Relaxed structures: amorphous As34Ge27Se39

A learned potential made each cell by melting and quenching, and DFT then relaxed it at 0 K.

A cell of the glass, with its volume free (As34Ge27Se39), relaxed in r2SCAN+rVV10:
100
Lattice="13.9487 0 0 0 13.9487 0 0 0 13.9487" pbc="T T T"
Ge 3.258 3.962 0.032
As 6.466 13.776 0.137
Se 7.342 6.472 0.384
Se 3.468 1.439 0.623
As 12.578 7.568 0.673
Ge 7.775 1.834 0.88
As 6.629 10.358 1.096
Ge 5.674 8.026 1.233
Se 3.213 10.257 1.249
Ge 12.196 3.015 1.419
As 0.959 9.17 1.468
Ge 1.341 12.75 1.544
Se 0.158 4.357 1.996
As 5.674 12.521 2.149
Se 6.377 3.367 2.209
Se 10.508 4.494 2.338
Se 13.654 11.035 2.302
As 8.639 10.516 2.53
Se 11.017 13.383 2.691
Ge 8.948 0.716 2.81
Ge 2.425 2.19 3.041
As 2.763 6.271 3.013
Ge 12.502 1.212 3.08
As 4.952 7.456 3.506
Ge 3.439 9.424 3.499
Se 0.742 0.338 3.553
As 7.684 12.574 3.62
As 1.333 8.224 3.737
Ge 9.851 2.893 3.993
Se 4.071 0.754 4.207
Ge 5.607 2.514 4.291
As 7.555 9.069 4.277
Ge 13.469 4.222 4.362
Se 12.518 6.362 4.729
Se 3.762 11.409 4.761
As 9.644 7.937 4.971
As 11.028 9.943 5.012
As 11.994 2.398 5.144
Se 8.633 4.577 5.2
As 2.924 5.559 5.406
As 1.564 3.528 5.516
Se 5.105 4.553 5.513
Se 7.108 1.2 5.663
As 7.07 10.764 6.006
Ge 9.442 10.927 6.68
Ge 8.056 3.022 6.841
Ge 3.778 10.512 6.98
Ge 12.558 6.836 7.064
As 5.642 8.904 7.06
As 12.228 9.302 7.09
Ge 0.293 11.011 7.142
As 9.637 13.34 7.152
Se 12.024 13.356 7.167
Se 1.811 0.042 7.407
As 9.056 7.589 7.442
Se 1.921 9.125 7.406
As 0.569 3.852 7.819
Se 9.945 2.435 8.19
Se 10.667 5.956 8.18
Se 0.648 6.236 8.161
Se 6.548 3.773 8.493
As 10.22 9.478 8.525
Se 5.218 0.028 8.582
As 3.362 12.41 8.612
As 2.834 3.339 8.81
Se 3.993 6.514 8.836
Se 7.547 11.264 9.437
Ge 1.687 1.206 9.491
Ge 5.284 8.459 9.475
Ge 12.678 13.113 9.469
Se 0.219 11.313 9.626
Ge 9.072 13.054 9.55
Ge 8.313 2.947 9.843
Se 13.361 1.346 10.202
As 12.558 7.897 10.33
As 2.968 5.174 10.59
Se 4.172 10.296 10.591
Se 7.107 7.558 10.71
Se 7.97 0.808 10.948
Se 10.917 12.543 10.937
As 5.356 0.135 11.002
Se 8.862 4.608 11.327
Se 2.583 13.703 11.259
Ge 6.101 11.595 11.38
As 12.682 5.661 11.483
As 10.553 8.435 11.745
Se 4.969 4.224 11.816
As 0.267 8.92 11.927
Ge 5.895 6.447 12.443
Se 1.266 3.419 12.529
Ge 7.886 10.521 12.876
Ge 1.638 1.156 13.051
As 10.923 6.345 13.091
As 0.402 6.683 13.105
Se 11.482 2.647 13.183
As 12.193 9.652 13.247
Se 4.131 7.755 13.368
Ge 9.394 3.914 13.727
Se 8.61 12.726 13.677
Se 13.756 13.911 13.871

A cell of the glass, with its volume free (As34Ge27Se39), relaxed in r2SCAN+rVV10:
100
Lattice="13.8971 0 0 0 13.8971 0 0 0 13.8971" pbc="T T T"
As 12.134 2.885 0.119
As 1.937 7.703 0.31
Ge 13.094 0.588 0.381
As 13.355 8.103 0.358
Ge 8.513 0.254 0.459
As 3.065 9.881 0.797
Se 6.555 8.989 0.877
Se 6.657 1.638 1.014
As 8.304 7.367 1.146
As 1.22 11.485 1.103
As 7.991 3.578 1.362
As 5.702 5.538 1.503
As 2.969 0.846 1.633
Ge 10.425 8.742 1.647
As 13.029 10.159 1.673
Ge 3.401 3.272 1.894
Ge 7.601 10.88 1.914
Se 1.344 4.519 1.956
Se 9.802 0.158 2.433
Se 11.994 3.417 2.44
As 4.208 7.227 2.626
Se 13.016 13.742 2.655
Ge 9.797 2.526 2.765
As 10.67 6.727 3.198
Se 9.41 10.343 3.258
Se 6.026 11.973 3.305
Ge 1.24 0.564 3.391
As 5.13 4.037 3.505
Se 12.98 6.723 3.813
Ge 13.574 9.026 3.796
Se 2.011 9.075 4.173
As 5.85 8.155 4.288
As 3.418 5.604 4.379
Se 7.549 6.391 4.543
Se 2.299 12.63 4.46
As 4.074 0.378 4.646
Se 0.948 2.451 4.881
Se 9.379 3.115 5.025
As 9.574 7.657 5.216
Se 12.337 10.302 5.4
Ge 6.982 12.011 5.519
As 7.554 1.456 5.586
As 9.098 13.315 5.688
As 4.585 6.951 6.138
Ge 2.852 1.824 6.238
Ge 2.313 8.008 6.315
Se 13.173 13.606 6.284
As 5.367 13.541 6.534
As 10.726 5.9 6.64
Se 7.054 9.927 6.705
Ge 12.262 2.031 6.772
Se 4.267 3.496 6.793
Se 0.99 6.076 6.861
Ge 12.774 7.001 7.511
Ge 13.197 9.455 7.456
Ge 3.607 11.976 7.459
As 9.212 10.405 7.799
Se 1.625 9.647 7.969
As 7.211 1.568 8.079
Se 7.339 5.255 8.149
Ge 8.952 13.77 8.109
Se 0.037 3.282 8.227
As 2.43 0.275 8.278
Ge 12.704 13.076 8.47
Se 11.033 0.884 8.981
As 9.839 6.126 8.981
Ge 8.694 3.307 9.144
Se 12.147 10.816 9.149
Ge 8.968 8.472 9.409
Se 4.831 11.54 9.506
Se 8.664 11.939 9.588
Se 12.377 6.487 9.83
Se 6.602 8.618 9.838
As 0.489 0.246 9.885
Se 3.908 5.018 9.863
As 3.83 1.367 10.006
Ge 12.726 3.908 10.189
Ge 6.201 5.282 10.254
As 5.649 13.548 10.474
As 1.611 12.117 10.813
Se 7.039 3.168 11.2
Se 9.869 8.999 11.585
As 6.418 7.199 11.724
Ge 2.9 0.013 11.825
As 1.893 8.331 11.777
Se 0.833 4.972 11.886
As 13.389 9.203 12.048
Ge 3.242 5.924 12.057
Se 10.206 5.27 12.348
Se 3.512 10.053 12.302
Se 9.587 1.236 12.43
Ge 8.734 7.198 12.647
Ge 0.245 11.44 12.744
Se 12.187 12.878 12.793
Ge 8.784 3.454 12.915
Se 4.922 13.279 12.858
As 1.519 1.255 13.629
Se 8.082 11.957 13.698
Ge 0.61 3.602 13.804
Se 4.435 4.063 13.752

A cell of the glass, with its volume free (As34Ge27Se39), relaxed in r2SCAN+rVV10:
100
Lattice="13.9003 0 0 0 13.9003 0 0 0 13.9003" pbc="T T T"
Ge 9.892 0.936 0.02
Se 0.214 9.112 0.016
Ge 0.106 0.537 0.063
As 3.912 0.801 0.104
Se 11.318 6.37 0.51
As 9.119 8.967 0.453
Se 7.598 0.434 0.585
Se 2.528 2.675 0.777
Ge 13.639 6.783 0.83
Ge 12.267 10.78 0.923
Se 9.049 11.091 1.517
Se 12.798 3.053 1.56
As 2.055 9.239 1.57
Se 5.656 7.772 1.866
Ge 1.837 11.703 1.854
Ge 10.805 1.934 2.097
Se 13.537 12.251 2.488
Se 9.048 3.54 2.55
As 5.614 1.735 2.846
Ge 11.163 5.92 3.069
Ge 13.72 6.718 3.355
Se 3.62 11.905 3.409
Se 4.881 3.915 3.467
Se 10.129 8.179 3.586
Se 0.745 8.943 3.628
Se 1.399 4.945 3.83
Se 1.503 1.163 3.905
As 7.865 2.026 3.991
Ge 6.305 8.534 4.046
Se 11.257 0.768 4.142
Se 6.85 10.901 4.262
As 4.021 7.663 4.729
As 8.268 7.193 4.766
Ge 3.18 13.75 4.94
As 5.527 0.429 5.011
As 12.046 2.835 5.092
As 6.615 3.823 5.174
Se 10.836 11.26 5.438
Ge 12.21 9.071 5.508
Ge 0.248 1.807 5.839
As 0.611 11.891 5.808
Ge 8.521 10.676 6.023
Ge 1.963 5.149 6.136
As 4.372 5.784 6.351
As 10.42 5.528 6.538
Se 5.469 2.216 6.593
As 3.326 9.267 6.604
As 8.375 8.363 6.937
As 2.7 12.457 6.961
Se 0.601 6.885 7.113
As 5.678 9.813 7.076
As 13.472 13.683 7.197
As 8.742 2.556 7.324
Se 1.675 3.065 7.325
As 10.762 7.832 7.283
As 11.203 2.297 7.365
Se 13.62 10.284 7.425
As 8.281 4.986 7.673
Se 8.185 12.352 7.666
As 5.695 12.226 7.831
Ge 11.612 11.772 7.915
As 12.038 4.487 8.035
Ge 3.897 7.441 8.137
As 1.582 13.856 8.729
Se 5.79 8.52 9.112
As 0.379 6.306 9.549
Ge 3.174 10.453 9.495
Se 5.01 3.983 9.683
Ge 11.027 7.394 9.724
Se 11.25 0.371 10.132
Ge 9.398 2.17 10.075
As 8.621 4.793 10.121
Se 5.189 11.866 10.108
As 11.078 4.996 10.24
Ge 2.648 7.027 10.213
Se 1.286 12.01 10.184
Se 13.166 8.304 10.296
Se 7.383 0.81 10.586
As 9.016 8.489 10.586
Ge 5.826 2.416 11.3
Ge 3.579 4.976 11.321
Se 2.821 8.983 11.533
Se 3.824 1.112 11.609
As 8.873 11.748 11.586
Se 0.11 2.012 11.772
As 8.396 6.52 11.927
As 6.053 7.29 12.005
Ge 10.7 13.255 12.168
As 10.203 9.815 12.284
Ge 1.875 3.447 12.483
Se 9.868 3.011 12.811
Se 12.798 12.267 12.789
Se 0.979 5.744 12.944
Ge 12.228 3.969 13.135
Se 6.363 3.607 13.317
As 4.906 5.502 13.355
Se 2.265 12.844 13.609
Se 5.619 11 13.674
Ge 7.726 12.097 13.723
Ge 6.67 8.84 13.889

A cell of the glass, with its volume free (As34Ge27Se39), relaxed in r2SCAN+rVV10:
100
Lattice="14.0299 0 0 0 14.0299 0 0 0 14.0299" pbc="T T T"
Ge 12.885 0.053 0.033
As 6.214 0.294 0.393
Se 5.576 7.673 0.51
Se 12.914 11.803 0.744
Se 9.185 2.309 0.768
As 7.439 3.945 0.845
Ge 0.366 5.068 0.786
As 3.492 11.13 0.902
Ge 4.126 5.875 1.008
As 9.466 8.51 1.242
Se 1.966 6.862 1.38
Se 4.276 1.179 1.515
As 10.193 6.18 1.556
Se 12.405 1.569 1.775
Ge 0.786 1.437 1.863
Se 9.244 12.906 1.917
Ge 5.803 2.862 2.341
As 1.704 3.577 2.435
As 12.618 6.307 2.358
Ge 11.213 11.75 2.503
Ge 0.708 11.646 2.785
Ge 9.09 1.117 2.907
Se 4.798 4.872 3.132
As 12.973 8.657 3.068
Se 6.914 10.155 3.052
Ge 4.611 10.681 3.092
As 10.609 9.445 3.215
Se 1.613 13.905 3.441
As 6.789 1.284 3.948
As 3.374 8.758 3.994
Se 10.662 3.768 4.154
Se 8.102 6.841 4.343
Se 12.675 12.06 4.392
Ge 12.694 4.948 4.458
Ge 10.936 1.414 4.639
As 0.59 3.365 4.618
Se 4.652 12.487 4.753
Ge 6.953 8.782 4.996
As 1.815 10.369 5.053
Ge 13.54 0.333 5.227
Ge 12.984 8.343 5.56
As 7.444 2.916 5.674
Se 3.642 2.29 5.881
Se 4.773 8.277 5.893
As 2.443 4.4 5.979
Ge 6.686 5.557 5.976
Se 12.117 6.295 6.298
Se 8.541 13.33 6.402
As 3.315 11.655 6.532
As 9.294 1.569 6.662
As 1.134 8.639 6.658
Se 1.653 13.486 6.803
Se 8.053 9.76 6.9
Se 11.683 9.74 6.979
Ge 5.622 2.409 7.273
Se 8.551 5.825 7.542
Se 12.134 13.403 7.506
As 6.085 10.722 7.901
Ge 1.22 3.991 8.107
As 12.79 3.676 8.184
Ge 0.126 12.3 8.246
As 13.731 9.826 8.326
Se 5.325 0.314 8.4
Ge 7.223 12.871 8.366
Ge 12.034 1.394 8.843
As 1.145 6.364 8.884
Se 5.375 4.078 8.975
Ge 9.489 1.33 9.246
Ge 7.626 4.802 9.425
Se 2.216 2.357 9.511
Se 3.319 7.204 9.524
Se 10.96 6.474 9.798
As 6.276 9.299 9.918
As 2.348 9.421 10.007
Se 8.474 12.767 10.393
Se 9.144 3.362 10.531
Se 0.541 12.728 10.53
As 12.816 4.066 10.629
Ge 13.402 0.746 10.746
As 12.843 7.815 10.854
As 0.357 5.894 11.136
Se 7.206 6.33 11.235
Ge 4.342 9.994 11.334
Ge 7.812 10.624 11.297
As 0.758 2.665 11.4
As 9.922 9.396 11.351
Se 4.295 12.386 11.502
Ge 9.474 6.999 11.558
Se 1.14 9.255 12.022
Se 11.522 0.371 12.213
Se 5.974 1.264 12.251
As 6.172 3.608 12.681
As 10.874 5.799 13.232
Se 3.858 4.24 13.347
As 12.412 7.704 13.276
As 3.592 8.938 13.596
As 10.877 9.615 13.569
Se 7.205 10.754 13.592
Ge 5.285 12.189 13.643
Se 1.2 0.407 13.782

A cell of the glass, with its volume free (As34Ge27Se39), relaxed in r2SCAN+rVV10:
100
Lattice="13.8538 0 0 0 13.8538 0 0 0 13.8538" pbc="T T T"
As 9.559 4.911 0.11
Se 11.2 13.816 0.162
As 1.803 2.001 0.285
Ge 8.989 7.329 0.284
Se 4.048 11.371 0.381
Ge 7.709 3.295 0.655
Ge 10.573 11.702 0.978
Ge 13.321 4.365 1.121
Se 5.421 3.582 1.364
Se 1.827 4.13 1.409
As 0.476 11.046 1.422
As 12.127 9.92 1.639
As 5.852 7.441 1.717
As 3.641 8.619 1.75
Ge 7.583 11.191 1.795
Se 6.444 13.305 1.868
Se 12.534 6.457 2.021
Se 2.037 0.414 2.117
Se 12.301 2.611 2.261
As 13.695 13.298 2.264
Se 8.806 2.082 2.447
Se 9.158 7.982 2.597
Ge 10.371 4.006 2.978
As 7.089 9.082 3.089
As 2.7 6.871 3.205
Se 9.481 12.031 3.153
As 3.963 10.381 3.547
As 1.5 10.417 3.645
Ge 10.949 9.899 3.973
Ge 6.985 2.635 4.275
Se 7.38 5.081 4.321
As 0.895 8.137 4.423
As 4.696 7.052 4.607
Ge 0.202 12.447 4.576
Ge 3.365 13.251 4.715
Se 3.043 1.978 5.012
Se 11.336 0.586 5.309
Ge 10.618 2.89 5.258
Se 0.073 4.345 5.367
Se 5.845 13.435 5.427
Se 12.454 11.052 5.556
As 4.258 9.184 5.705
As 10.907 6.26 5.924
As 3.759 5.267 6.002
Ge 13.544 0.357 6.279
Ge 5.23 2.027 6.397
Ge 1.106 2.42 6.374
Se 8.225 8.371 6.539
As 1.975 8.773 6.539
Se 8.471 2.526 6.55
Ge 7.507 4.831 6.686
As 11.966 4.212 6.827
Se 8.905 12.192 7.021
Se 2.699 12.369 6.951
Se 12.4 7.687 7.121
As 2.362 6.545 7.604
Ge 4.97 12.809 7.61
As 9.146 6.412 7.686
As 5.256 4.712 7.894
Ge 8.696 10.077 8.156
Se 1.952 2.861 8.536
Se 4.962 1.075 8.631
Ge 10.716 12.401 8.59
As 12.935 13.535 8.554
As 4.536 7.112 8.665
As 5.1 10.603 8.785
Se 10.831 10.091 9.218
As 0.077 4.282 9.329
Ge 12.504 6.527 9.272
As 0.483 11.633 9.263
Ge 12.115 2.444 9.496
Se 9.894 3.624 9.813
Se 0.335 8.205 9.883
Se 7.154 10.22 9.959
As 2.068 13.404 10.125
Se 9.76 13.557 10.447
Ge 4.023 11.918 10.641
As 6.683 2.702 10.912
Se 9.969 7.357 10.877
Se 3.965 7.346 11.014
Se 6.816 5.082 11.292
Ge 1.617 6.914 11.387
Ge 9.205 5.125 11.501
As 13.2 11.444 11.533
Se 5.942 13.05 11.54
Se 4.297 2.77 11.55
As 1.046 4.518 11.589
Se 12.942 1.678 11.683
Ge 11.771 13.469 11.719
As 2.759 10.69 12.367
As 1.296 12.709 12.428
As 12.674 4.765 12.594
Se 7.82 1.672 12.809
As 10.797 8.498 12.857
Se 6.805 7.963 13.375
Ge 12.727 7.045 13.541
Se 1.106 7.898 13.512
Se 8.694 10.952 13.56
Ge 5.124 13.455 13.729
Ge 4.271 1.991 13.767

A cell of the glass, with its volume free (As34Ge27Se39), relaxed in r2SCAN+rVV10:
100
Lattice="13.9853 0 0 0 13.9853 0 0 0 13.9853" pbc="T T T"
Ge 4.304 7.47 0.065
Se 7.387 11.005 0.31
Se 12.118 4.059 0.73
Ge 0.794 6.689 0.781
Ge 9.765 3.405 1.182
Se 3.262 13.816 1.286
Se 2.538 8.273 1.432
As 5.295 10.928 1.434
Se 6.991 0.897 1.46
As 6.289 7.726 1.476
Ge 13.233 8.555 1.488
Se 13.135 12.478 1.752
Se 10.708 1.323 2.229
Ge 5.401 13.299 2.272
Ge 1.926 2.756 2.43
As 6.319 5.499 2.553
Se 11.164 7.954 2.643
Se 1.025 5.06 2.906
Ge 0.09 10.519 2.885
Ge 12.757 4.304 2.956
Ge 8.719 0.483 3.087
As 4.006 5.427 3.311
Se 9.071 12.15 3.304
Se 9.377 4.64 3.422
As 4.083 2.993 3.559
Se 2.258 11.337 3.58
As 0.417 1.122 3.667
As 11.243 5.849 4.08
As 7.94 8.447 4.1
As 6.181 10.127 4.453
Se 4.784 13.496 4.574
Se 12.37 10.839 4.71
As 6.889 6.356 4.843
As 12.971 2.727 4.859
Se 8.159 1.594 5.137
Ge 11.987 8.29 5.122
As 4.564 7.119 5.235
Se 1.433 7.938 5.225
Ge 7.848 11.673 5.302
Ge 2.689 10.013 5.517
As 1.986 0.585 5.561
Ge 2.768 2.918 5.608
As 0.694 4.273 5.909
Ge 9.591 8.671 5.929
Ge 6.795 13.803 5.871
As 4.932 9.587 6.484
Se 9.382 10.856 6.872
Ge 13.305 11.368 6.908
Se 12.354 13.601 6.927
As 9.012 5.336 7.054
Ge 0.413 0.754 7.443
As 4.324 3.511 7.385
Ge 4.255 6.001 7.435
Ge 1.069 8.403 7.555
As 1.613 10.841 7.579
Se 11.058 4.254 7.717
Se 9.162 7.517 7.993
Se 6.214 0.406 8.113
Se 0.356 3.158 8.144
As 12.674 7.918 8.201
As 4.065 13.308 8.258
Se 12.144 10.206 8.676
As 7.506 4.39 8.867
Se 2.64 7.164 8.855
Ge 2.699 3.007 9.129
Se 5.998 6.277 9.112
Se 6.486 10.64 9.067
As 9.348 1.184 9.217
Se 9.911 12.821 9.433
Se 0.87 13.8 9.562
As 4.383 11.444 10.011
As 3.03 0.704 10.073
Ge 10.923 4.141 10.097
As 11.378 1.785 10.529
Ge 12.798 7.433 10.698
As 8.195 10.151 10.652
As 3.076 4.766 10.822
Se 8.818 5.04 10.808
Se 12.814 5.099 11.143
As 7.919 1.085 11.287
As 8.697 12.59 11.461
Se 0.748 8.187 11.814
Se 5.217 12.818 11.786
As 5.074 3.965 12.017
Se 11.084 8.463 11.967
Se 12.293 12.576 11.968
Se 4.655 8.924 12.164
As 9.975 1.603 12.562
Ge 6.976 9.311 12.628
Se 1.726 11.288 12.832
As 1.691 4.709 12.887
Se 0.366 1.176 12.99
Ge 13.023 9.631 13.034
Se 4.406 1.982 13.207
As 10.413 13.186 13.288
Se 7.824 7.317 13.626
Ge 0.099 12.872 13.605
Ge 3.844 12.066 13.663
Ge 2.137 2.496 13.932
As 3.958 5.078 13.939
